Relaxed structures: P21/c XeF3(10-1) on F-43m CdS(111)A

2 cells of XeF3(10-1) on 8 of CdS(111)A, with [101] along [10-1]; the film is strained by −0.5% and −3.6% in the plane and +1.2% along its normal. The learned potential PET-MAD placed the film on the substrate, for up to three pairs of terminations. DFT then relaxed up to 6 Å on each side of the interface, with the rest of the substrate held and the rest of the film rigid, and the same atoms of each slab alone.

The interface (56 Cd, 108 F, 56 S and 36 Xe atoms), relaxed in r2SCAN+rVV10:
256
Lattice="8.2902 0 0 0 14.359 0 0 0 57.6" pbc="T T F"
S 4.142 2.344 6.615
S 2.023 6.007 6.615
S 6.259 6.013 6.618
S 8.287 9.523 6.615
S 2.114 13.193 6.618
S 6.168 13.186 6.615
Cd 4.143 0.003 7.569
Cd 2.458 3.814 7.61
Cd 5.827 3.816 7.605
Cd 4.139 6.735 7.607
Cd 8.288 7.182 7.569
Cd 1.682 10.996 7.605
Cd 6.603 10.993 7.61
Cd 8.284 13.914 7.607
S 4.142 0 10.134
S 8.289 0.014 10.098
S 2.059 3.585 10.1
S 6.224 3.584 10.097
S 4.144 7.193 10.098
S 8.287 7.18 10.134
S 2.079 10.764 10.097
S 6.204 10.764 10.1
Cd 2.086 1.189 10.94
Cd 6.199 1.188 10.938
Cd 8.285 4.804 10.939
Cd 2.054 8.368 10.938
Cd 6.231 8.368 10.94
Cd 4.14 11.984 10.939
Cd 4.142 4.788 10.958
Cd 8.287 11.967 10.958
S 2.072 1.197 13.481
S 6.218 1.197 13.481
S 0 4.786 13.481
S 4.145 4.786 13.481
S 2.072 8.376 13.481
S 6.218 8.376 13.481
S 0 11.966 13.481
S 4.145 11.966 13.481
Cd 0 2.393 14.327
Cd 4.145 2.393 14.327
Cd 2.072 5.983 14.327
Cd 6.218 5.983 14.327
Cd 0 9.573 14.327
Cd 4.145 9.573 14.327
Cd 2.072 13.162 14.327
Cd 6.218 13.162 14.327
S 0 2.393 16.866
S 4.145 2.393 16.866
S 2.072 5.983 16.866
S 6.218 5.983 16.866
S 0 9.573 16.866
S 4.145 9.573 16.866
S 2.072 13.162 16.866
S 6.218 13.162 16.866
Cd 0 0 17.712
Cd 4.145 0 17.712
Cd 2.072 3.59 17.712
Cd 6.218 3.59 17.712
Cd 0 7.179 17.712
Cd 4.145 7.179 17.712
Cd 2.072 10.769 17.712
Cd 6.218 10.769 17.712
S 0 0 20.25
S 4.145 0 20.25
S 2.072 3.59 20.25
S 6.218 3.59 20.25
S 0 7.179 20.25
S 4.145 7.179 20.25
S 2.072 10.769 20.25
S 6.218 10.769 20.25
Cd 2.072 1.197 21.096
Cd 6.218 1.197 21.096
Cd 0 4.786 21.096
Cd 4.145 4.786 21.096
Cd 2.072 8.376 21.096
Cd 6.218 8.376 21.096
Cd 0 11.966 21.096
Cd 4.145 11.966 21.096
S 2.072 1.197 23.634
S 6.218 1.197 23.634
S 0 4.786 23.634
S 4.145 4.786 23.634
S 2.072 8.376 23.634
S 6.218 8.376 23.634
S 0 11.966 23.634
S 4.145 11.966 23.634
Cd 0.012 2.378 24.394
Cd 4.141 9.575 24.409
Cd 4.129 2.395 24.483
Cd 2.075 5.994 24.47
Cd 6.228 5.974 24.545
Cd 0.005 9.575 24.466
Cd 2.078 13.168 24.506
Cd 6.21 13.152 24.532
S 8.256 2.205 26.898
S 2.756 5.916 26.874
S 4.318 9.553 26.889
S 3.756 2.247 26.966
S 0.243 9.462 26.994
S 6.148 12.913 27.074
S 2.066 13.14 27.055
S 6.332 5.572 27.351
Cd 5.983 3.06 27.487
Cd 2.3 10.744 27.617
Cd 8.165 14.172 27.703
Cd 1.729 3.826 27.777
Cd 4.188 14.247 27.933
Cd 6.414 10.377 27.988
Cd 1.024 7.36 28.107
Cd 4.557 7.337 28.194
S 7.878 5.438 28.788
F 6.291 8.356 29.047
F 2.775 7.918 29.317
F 6.465 1.895 29.413
F 4.074 0.609 29.849
F 2.278 10.684 29.871
F 2.295 3.159 30.042
F 0.058 14.113 30.054
Xe 1.306 1.376 30.339
F 5.35 12.47 30.317
S 6.474 11.323 30.459
Xe 1.01 9.571 31.093
F 2.29 13.097 31.287
Xe 5.727 2.28 31.358
Xe 4.996 9.534 31.537
F 4.148 5.182 31.708
F 1.593 6.226 31.79
F 7.998 8.518 32.105
F 3.571 8.285 32.382
F 3.795 11.832 32.649
F 0.846 0.004 32.728
F 0.034 4.042 32.958
F 5.107 2.809 33.137
Xe 2.851 5.567 33.168
Xe 6.991 5.526 33.262
Xe 2.312 13.024 33.354
F 5.625 6.971 33.47
F 7.885 11.275 33.567
F 5.254 14.324 33.636
Xe 6.566 12.812 33.673
F 1.808 9.688 34.318
F 7.665 1.457 34.491
F 1.94 2.675 34.47
F 1.522 5.937 34.55
F 4.036 4.901 34.562
F 7.724 8.33 34.624
F 3.234 12.214 34.943
F 1.264 13.615 34.965
F 3.354 7.78 35.628
Xe 0.648 2.073 35.846
Xe 4.745 9.231 35.77
Xe 0.674 9.192 35.861
F 6.162 10.65 35.915
F 3.348 0.7 35.953
Xe 4.776 2.099 35.998
F 6.212 3.521 35.986
F 5.783 6.357 36.655
F 5.783 13.537 36.655
F 8.254 4.999 36.792
F 8.254 12.178 36.792
F 7.664 1.433 37.198
F 7.664 8.613 37.198
F 1.812 2.79 37.277
F 1.812 9.97 37.277
Xe 2.775 5.661 38.131
Xe 6.921 5.657 38.102
F 1.338 7.086 38.08
Xe 2.775 12.84 38.131
Xe 6.921 12.836 38.102
F 1.338 14.266 38.08
F 4.199 4.22 38.191
F 4.199 11.399 38.191
F 3.728 1.345 38.956
F 6.188 2.688 39.035
F 3.728 8.525 38.956
F 6.188 9.867 39.035
F 5.616 6.332 39.427
F 5.616 13.512 39.427
F 8.058 4.973 39.555
F 8.058 12.153 39.555
F 7.62 0.647 40.314
F 7.62 7.827 40.314
Xe 0.751 2.078 40.372
Xe 4.888 2.056 40.38
F 2.171 3.505 40.428
Xe 4.888 9.236 40.38
Xe 0.751 9.258 40.372
F 2.171 10.684 40.428
F 1.71 6.357 41.186
F 1.71 13.537 41.186
F 4.181 4.999 41.323
F 4.181 12.178 41.323
F 3.591 1.433 41.729
F 3.591 8.613 41.729
F 6.029 2.79 41.808
F 6.029 9.97 41.808
Xe 2.848 5.657 42.632
F 5.555 7.086 42.61
Xe 2.848 12.836 42.632
F 5.555 14.266 42.61
F 0.126 4.22 42.721
Xe 6.993 5.661 42.662
F 0.126 11.399 42.721
Xe 6.993 12.84 42.662
F 7.946 1.345 43.487
F 7.946 8.525 43.487
F 2.115 2.688 43.566
F 2.115 9.867 43.566
F 1.543 6.332 43.957
F 1.543 13.512 43.957
F 3.985 4.973 44.086
F 3.985 12.153 44.086
F 3.547 0.647 44.845
F 3.547 7.827 44.845
Xe 0.815 2.056 44.91
Xe 4.968 2.078 44.903
Xe 0.815 9.236 44.91
Xe 4.968 9.258 44.903
F 6.388 3.505 44.959
F 6.388 10.684 44.959
F 0.171 5.037 45.927
F 0.171 12.216 45.927
F 6.018 6.389 45.986
F 6.018 13.568 45.986
F 7.835 1.395 46.274
F 1.982 2.774 46.336
F 7.835 8.574 46.274
F 1.982 9.953 46.336
F 1.676 7.106 47.157
F 1.676 14.286 47.157
Xe 3.095 5.67 47.285
Xe 3.095 12.849 47.285
F 4.514 4.238 47.416
Xe 7.231 5.648 47.358
F 4.514 11.417 47.416
Xe 7.231 12.828 47.358
F 4.221 1.351 48.167
F 6.621 2.793 48.223
F 4.221 8.531 48.167
F 6.621 9.973 48.223
F 0.188 4.924 48.698
F 0.188 12.104 48.698
F 5.986 6.241 48.79
F 5.986 13.42 48.79
F 8.074 0.634 49.418
F 8.074 7.813 49.418
Xe 1.255 2.016 49.53
Xe 1.255 9.196 49.53
Xe 5.388 2.065 49.596
Xe 5.388 9.244 49.596
F 2.701 3.415 49.682
F 2.701 10.594 49.682
F 4.191 1.278 50.951
F 6.582 2.761 51.004
F 4.191 8.457 50.951
F 6.582 9.941 51.004

The strained slab of P21/c XeF3(10-1) alone (108 F and 36 Xe atoms), relaxed in r2SCAN+rVV10:
144
Lattice="8.2902 0 0 0 14.359 0 0 0 34.56" pbc="T T F"
F 3.464 1.144 6.682
F 5.871 2.541 6.706
F 3.466 8.314 6.684
F 5.874 9.718 6.706
F 7.348 0.505 8.076
Xe 4.655 1.842 8.066
Xe 0.504 1.9 8.149
F 7.349 7.679 8.074
Xe 4.657 9.015 8.063
Xe 0.505 9.078 8.141
F 1.954 3.291 8.197
F 1.954 10.469 8.187
F 4.08 4.93 8.925
F 4.062 12.101 8.928
F 1.562 6.168 9.011
F 1.556 13.338 9.016
F 3.413 1.177 9.445
F 3.412 8.348 9.435
F 5.833 2.55 9.477
F 5.839 9.724 9.468
Xe 2.816 5.462 10.342
F 5.542 6.869 10.35
F 5.529 14.049 10.349
Xe 6.956 5.443 10.43
Xe 2.804 12.635 10.351
Xe 6.938 12.615 10.429
F 0.075 4.008 10.513
F 0.059 11.179 10.511
F 8.014 1.152 11.355
F 2.154 2.527 11.424
F 8.006 8.341 11.356
F 2.149 9.716 11.425
F 4.028 4.754 11.72
F 4.016 11.921 11.724
F 1.569 6.021 11.751
F 1.559 13.202 11.754
F 3.588 0.424 12.645
F 3.595 7.601 12.645
Xe 5.014 1.842 12.727
Xe 5.013 9.021 12.721
Xe 0.891 1.856 12.774
F 6.442 3.259 12.816
Xe 0.888 9.039 12.773
F 6.436 10.447 12.808
F 6.029 6.119 13.574
F 6.029 13.299 13.574
F 0.209 4.761 13.711
F 0.209 11.94 13.711
F 7.91 1.195 14.117
F 7.91 8.375 14.117
F 2.058 2.552 14.196
F 2.058 9.732 14.196
Xe 7.167 5.419 15.02
F 1.584 6.848 14.998
Xe 7.167 12.598 15.02
F 1.584 14.028 14.998
F 4.445 3.982 15.109
Xe 3.021 5.423 15.05
F 4.445 11.161 15.109
Xe 3.021 12.603 15.05
F 3.974 1.107 15.875
F 3.974 8.287 15.875
F 6.434 2.45 15.954
F 6.434 9.63 15.954
F 5.862 6.095 16.345
F 5.862 13.274 16.345
F 0.014 4.735 16.474
F 0.014 11.915 16.474
F 7.866 0.409 17.233
F 7.866 7.589 17.233
Xe 0.997 1.84 17.291
Xe 5.134 1.818 17.298
F 2.417 3.267 17.347
Xe 0.997 9.02 17.291
Xe 5.134 8.998 17.298
F 2.417 10.446 17.347
F 1.956 6.119 18.104
F 1.956 13.299 18.104
F 4.427 4.761 18.241
F 4.427 11.94 18.241
F 3.837 1.195 18.647
F 3.837 8.375 18.647
F 6.275 2.552 18.727
F 6.275 9.732 18.727
F 5.801 6.848 19.529
F 5.801 14.028 19.529
F 0.372 3.982 19.64
Xe 3.094 5.419 19.551
Xe 7.239 5.423 19.581
F 0.372 11.161 19.64
Xe 3.094 12.598 19.551
Xe 7.239 12.603 19.581
F 8.192 1.107 20.406
F 8.192 8.287 20.406
F 2.361 2.45 20.485
F 2.361 9.63 20.485
F 1.789 6.095 20.876
F 1.789 13.274 20.876
F 4.231 4.735 21.005
F 4.231 11.915 21.005
F 3.793 0.409 21.764
Xe 1.061 1.818 21.829
Xe 5.214 1.84 21.822
F 3.793 7.589 21.764
Xe 1.061 8.998 21.829
Xe 5.214 9.02 21.822
F 6.634 3.267 21.878
F 6.634 10.446 21.878
F 0.416 4.799 22.846
F 0.416 11.978 22.846
F 6.264 6.151 22.905
F 6.264 13.33 22.905
F 8.081 1.157 23.193
F 8.081 8.336 23.193
F 2.228 2.536 23.255
F 2.228 9.716 23.255
F 1.922 6.868 24.076
F 1.922 14.048 24.076
Xe 3.341 5.432 24.204
Xe 3.341 12.611 24.204
F 4.761 4 24.335
Xe 7.476 5.41 24.276
F 4.761 11.179 24.335
Xe 7.476 12.59 24.276
F 4.467 1.113 25.085
F 6.867 2.555 25.142
F 4.467 8.293 25.085
F 6.867 9.735 25.142
F 0.434 4.686 25.617
F 0.434 11.866 25.617
F 6.232 6.003 25.709
F 6.232 13.183 25.709
F 0.03 0.396 26.337
F 0.03 7.575 26.337
Xe 1.501 1.778 26.449
Xe 1.501 8.958 26.449
Xe 5.635 1.827 26.514
Xe 5.635 9.006 26.514
F 2.947 3.177 26.601
F 2.947 10.356 26.601
F 4.437 1.04 27.87
F 6.829 2.523 27.923
F 4.437 8.219 27.87
F 6.829 9.703 27.923

The interface (56 Cd, 108 F, 56 S and 36 Xe atoms), relaxed in r2SCAN+rVV10:
256
Lattice="8.2902 0 0 0 14.359 0 0 0 57.6" pbc="T T F"
Cd 2.061 1.176 6.677
Cd 6.206 8.356 6.677
S 2.071 5.981 7.493
S 6.216 13.161 7.493
S 4.052 2.338 7.643
S 8.197 9.517 7.643
S 0.082 2.338 7.663
S 6.218 6.07 7.671
S 4.227 9.518 7.663
S 2.073 13.249 7.671
Cd 6.21 3.574 8.294
Cd 2.064 10.754 8.294
Cd 2.069 3.78 8.599
Cd 0.167 7.077 8.605
Cd 3.975 7.074 8.61
Cd 6.215 10.96 8.599
Cd 4.312 14.257 8.605
Cd 8.12 14.254 8.61
S 6.218 3.588 10.906
S 2.072 10.768 10.906
S 8.287 -0.001 11.115
S 2.072 3.595 11.107
S 0.005 7.177 11.112
S 4.141 7.179 11.115
S 6.217 10.774 11.107
S 4.15 14.356 11.112
Cd 2.072 1.197 11.89
Cd 6.218 1.197 11.89
Cd 0 4.786 11.89
Cd 4.145 4.786 11.89
Cd 2.072 8.376 11.89
Cd 6.218 8.376 11.89
Cd 0 11.966 11.89
Cd 4.145 11.966 11.89
S 2.072 1.197 14.429
S 6.218 1.197 14.429
S 0 4.786 14.429
S 4.145 4.786 14.429
S 2.072 8.376 14.429
S 6.218 8.376 14.429
S 0 11.966 14.429
S 4.145 11.966 14.429
Cd 0 2.393 15.275
Cd 4.145 2.393 15.275
Cd 2.072 5.983 15.275
Cd 6.218 5.983 15.275
Cd 0 9.573 15.275
Cd 4.145 9.573 15.275
Cd 2.072 13.162 15.275
Cd 6.218 13.162 15.275
S 0 2.393 17.813
S 4.145 2.393 17.813
S 2.072 5.983 17.813
S 6.218 5.983 17.813
S 0 9.573 17.813
S 4.145 9.573 17.813
S 2.072 13.162 17.813
S 6.218 13.162 17.813
Cd 0 0 18.659
Cd 4.145 0 18.659
Cd 2.072 3.59 18.659
Cd 6.218 3.59 18.659
Cd 0 7.179 18.659
Cd 4.145 7.179 18.659
Cd 2.072 10.769 18.659
Cd 6.218 10.769 18.659
S 0 0 21.198
S 4.145 0 21.198
S 2.072 3.59 21.198
S 6.218 3.59 21.198
S 0 7.179 21.198
S 4.145 7.179 21.198
S 2.072 10.769 21.198
S 6.218 10.769 21.198
Cd 2.072 1.197 22.044
Cd 6.218 1.197 22.044
Cd 0 4.786 22.044
Cd 4.145 4.786 22.044
Cd 2.072 8.376 22.044
Cd 6.218 8.376 22.044
Cd 0 11.966 22.044
Cd 4.145 11.966 22.044
S 8.279 11.914 24.544
S 6.123 1.106 24.584
S 1.993 1.161 24.558
S 4.121 4.691 24.594
S 8.268 4.781 24.572
S 1.977 8.319 24.562
S 6.06 8.289 24.573
S 4.101 11.894 24.638
Cd 8.149 9.507 25.281
Cd 4.059 2.3 25.401
Cd 8.185 2.365 25.377
Cd 2.081 5.941 25.463
Cd 6.17 5.904 25.509
Cd 4.013 9.475 25.48
Cd 2.012 13.143 25.469
Cd 6.233 13.067 25.48
S 8.065 9.441 27.8
S 8.198 2.196 27.857
S 6.044 5.982 28.012
S 2.309 6.101 27.974
S 6.446 13.097 27.99
S 1.785 13.442 27.965
S 3.991 2.252 28.127
Cd 1.787 3.723 28.149
S 3.764 9.607 28.11
Cd 4.165 13.896 28.139
Cd 0.015 6.879 28.192
Cd 1.666 11.04 28.28
Cd 6.204 3.557 28.374
Cd 5.969 10.717 28.421
F 4.83 7.658 29.998
F 4.689 0.272 30.294
F 1.785 10.073 30.299
F 2.162 3.248 30.366
F 6.154 2.826 30.702
Xe 3.333 8.687 30.796
F 6.094 10.158 30.839
Xe 3.282 1.622 30.984
Xe 7.514 1.322 31.124
F 0.412 7.081 31.116
Xe 7.41 8.604 31.167
F 0.581 14.265 31.385
F 2.546 12.493 31.69
F 0.001 4.361 31.8
F 2.553 5.608 31.809
F 8.255 11.481 31.87
F 4.248 7.771 32.32
F 2.013 2.079 32.441
F 2.113 8.946 32.391
F 3.822 0.485 32.512
F 4.029 3.58 33.157
Xe 1.274 4.997 33.166
Xe 5.412 5.039 33.247
F 4.06 10.704 33.161
Xe 1.319 12.063 33.169
F 6.818 6.471 33.336
Xe 5.413 12.187 33.273
F 6.788 13.655 33.361
F 6.406 2.098 34.19
F 6.416 9.299 34.199
F 0.559 0.717 34.277
F 0.547 7.929 34.251
F 0.012 4.381 34.547
F 2.561 12.705 34.548
F 2.463 5.619 34.593
F 0.041 11.579 34.586
F 1.986 2.779 35.531
Xe 3.412 8.533 35.532
F 1.982 9.946 35.479
Xe 3.406 1.358 35.599
Xe 7.567 1.374 35.61
F 4.849 7.119 35.622
Xe 7.571 8.564 35.612
F 4.837 14.301 35.674
F 4.4 4.272 36.405
F 4.4 11.451 36.405
F 6.871 5.63 36.542
F 6.871 12.81 36.542
F 6.282 2.016 36.948
F 6.282 9.196 36.948
F 0.429 0.659 37.028
F 0.429 7.839 37.028
F 8.245 3.543 37.83
F 8.245 10.722 37.83
Xe 1.393 4.968 37.882
Xe 5.538 4.972 37.852
F 2.817 6.41 37.941
Xe 1.393 12.147 37.882
Xe 5.538 12.152 37.852
F 2.817 13.589 37.941
F 2.346 2.104 38.707
F 2.346 9.284 38.707
F 4.805 0.761 38.786
F 4.805 7.941 38.786
F 4.234 4.297 39.177
F 4.234 11.476 39.177
F 6.675 5.656 39.306
F 6.675 12.835 39.306
Xe 3.505 1.393 40.13
Xe 7.659 1.371 40.123
F 6.237 2.802 40.065
Xe 3.505 8.573 40.13
Xe 7.659 8.551 40.123
F 6.237 9.982 40.065
F 0.788 7.124 40.178
F 0.788 14.304 40.178
F 0.327 4.272 40.936
F 0.327 11.451 40.936
F 2.798 5.63 41.073
F 2.798 12.81 41.073
F 2.209 2.016 41.479
F 2.209 9.196 41.479
F 4.647 0.659 41.559
F 4.647 7.839 41.559
F 4.172 3.543 42.361
Xe 1.465 4.972 42.383
Xe 5.61 4.968 42.413
F 4.172 10.722 42.361
Xe 5.61 12.147 42.413
Xe 1.465 12.152 42.383
F 7.034 6.41 42.472
F 7.034 13.589 42.472
F 6.563 2.104 43.238
F 6.563 9.284 43.238
F 0.732 0.761 43.317
F 0.732 7.941 43.317
F 0.161 4.297 43.708
F 0.161 11.476 43.708
F 2.602 5.656 43.837
F 2.602 12.835 43.837
F 2.164 2.802 44.596
F 2.164 9.982 44.596
Xe 3.586 1.371 44.654
Xe 7.722 1.393 44.661
F 5.006 7.124 44.709
Xe 3.586 8.551 44.654
Xe 7.722 8.573 44.661
F 5.006 14.304 44.709
F 4.635 4.24 45.736
F 7.078 5.592 45.678
F 4.635 11.42 45.736
F 7.078 12.772 45.678
F 6.452 2.055 46.025
F 6.452 9.234 46.025
F 0.599 0.675 46.087
F 0.599 7.855 46.087
F 0.293 3.523 46.908
F 0.293 10.702 46.908
Xe 1.712 4.959 47.036
Xe 1.712 12.139 47.036
Xe 5.848 4.981 47.108
Xe 5.848 12.16 47.108
F 3.132 6.391 47.167
F 3.132 13.571 47.167
F 2.838 2.098 47.917
F 2.838 9.277 47.917
F 5.238 0.656 47.974
F 5.238 7.836 47.974
F 7.096 5.705 48.449
F 7.096 12.884 48.449
F 4.604 4.388 48.541
F 4.604 11.567 48.541
F 6.691 2.816 49.169
F 6.691 9.995 49.169
Xe 4.006 1.385 49.346
Xe 8.162 1.433 49.281
Xe 4.006 8.564 49.346
Xe 8.162 8.613 49.281
F 1.318 0.035 49.433
F 1.318 7.214 49.433
F 2.808 2.172 50.702
F 2.808 9.351 50.702
F 5.2 0.688 50.755
F 5.2 7.868 50.755
